Relaxed structures from a DFT study of gaseous InCl(OtBu); name: (tert-butoxo)chloroindium

They can include metastable forms and fragments. An ion may have rearranged or come apart. Learned potentials proposed many of the starting structures.

The neutral form of InCl(OtBu) (4 C, 1 Cl, 9 H, 1 In and 1 O atoms, doublet), relaxed in ωB97X-D3(BJ):
16
pbc="F F F"
In -1.11 -0.79 -2.5
Cl -1.971 0.253 -4.419
C 0.405 1.429 0.868
C 0.068 0.122 0.141
C -0.972 -0.674 0.938
C 1.337 -0.711 -0.069
O -0.475 0.508 -1.119
H -0.504 2.037 0.992
H 0.835 1.228 1.862
H 1.131 2.011 0.28
H -1.899 -0.09 1.039
H -0.604 -0.925 1.945
H -1.211 -1.622 0.422
H 1.817 -0.965 0.89
H 1.096 -1.658 -0.584
H 2.058 -0.153 -0.685

The cation of InCl(OtBu) (4 C, 1 Cl, 9 H, 1 In and 1 O atoms, charge +1, singlet), relaxed in ωB97X-D3(BJ):
16
pbc="F F F"
In -1.068 -0.157 -2.402
Cl -1.803 -1.259 -4.163
C 0.492 1.38 1.135
C 0.073 0.259 0.189
C -1.029 -0.612 0.782
C 1.263 -0.574 -0.276
O -0.482 0.958 -0.986
H -0.375 1.997 1.41
H 0.921 0.949 2.052
H 1.249 2.022 0.662
H -1.911 -0.008 1.042
H -0.686 -1.138 1.685
H -1.339 -1.404 0.064
H 1.743 -1.098 0.563
H 0.938 -1.37 -0.985
H 2.015 0.056 -0.773

The anion of InCl(OtBu) (4 C, 1 Cl, 9 H, 1 In and 1 O atoms, charge -1, singlet), relaxed in ωB97X-D3(BJ):
16
pbc="F F F"
In -1.558 1.89 2.088
Cl -1.674 3.265 -0.112
C 0.709 -1.599 0.454
C 0.059 -0.223 0.214
C -1.036 -0.359 -0.859
C 1.133 0.768 -0.273
O -0.492 0.209 1.424
H -0.052 -2.311 0.814
H 1.17 -2.007 -0.465
H 1.486 -1.512 1.231
H -0.632 -0.739 -1.816
H -1.812 -1.059 -0.505
H -1.504 0.621 -1.039
H 0.676 1.754 -0.449
H 1.911 0.875 0.502
H 1.614 0.429 -1.209

The neutral form of In(OtBu) (4 C, 9 H, 1 In and 1 O atoms, singlet), relaxed in ωB97X-D3(BJ):
15
pbc="F F F"
In 2.705 1.564 1.012
C 0.141 -1.526 -0.013
C 0.096 -0.006 0.19
C 0.341 0.707 -1.15
C -1.267 0.41 0.758
O 1.096 0.351 1.119
H 1.123 -1.825 -0.413
H -0.004 -2.035 0.952
H -0.64 -1.867 -0.713
H 0.322 1.802 -1.008
H -0.422 0.452 -1.903
H 1.326 0.421 -1.559
H -1.428 -0.077 1.732
H -1.296 1.5 0.912
H -2.093 0.129 0.083

The cation of In(OtBu) (4 C, 9 H, 1 In and 1 O atoms, charge +1, doublet), relaxed in ωB97X-D3(BJ):
15
pbc="F F F"
In 3.101 0.159 1.602
C 0.342 -1.333 0.252
C 0.026 0.16 0.13
C 0.199 0.643 -1.358
C -1.377 0.53 0.628
O 0.976 0.932 0.773
H 1.331 -1.568 -0.178
H 0.313 -1.647 1.308
H -0.4 -1.937 -0.29
H -0.009 1.718 -1.442
H -0.538 0.075 -1.946
H 1.208 0.423 -1.733
H -1.494 0.236 1.682
H -1.547 1.612 0.539
H -2.132 -0.003 0.032

The anion of In(OtBu) (4 C, 9 H, 1 In and 1 O atoms, charge -1, doublet), relaxed in ωB97X-D3(BJ):
15
pbc="F F F"
In 2.051 2.054 1.636
C 0.09 -1.578 -0.087
C 0.187 -0.055 0.126
C 0.335 0.638 -1.243
C -1.102 0.444 0.808
O 1.298 0.204 0.929
H 1.014 -1.942 -0.565
H -0.005 -2.08 0.89
H -0.773 -1.859 -0.718
H 0.409 1.729 -1.099
H -0.517 0.429 -1.915
H 1.263 0.295 -1.731
H -1.206 -0.039 1.794
H -1.039 1.533 0.966
H -2.005 0.227 0.209
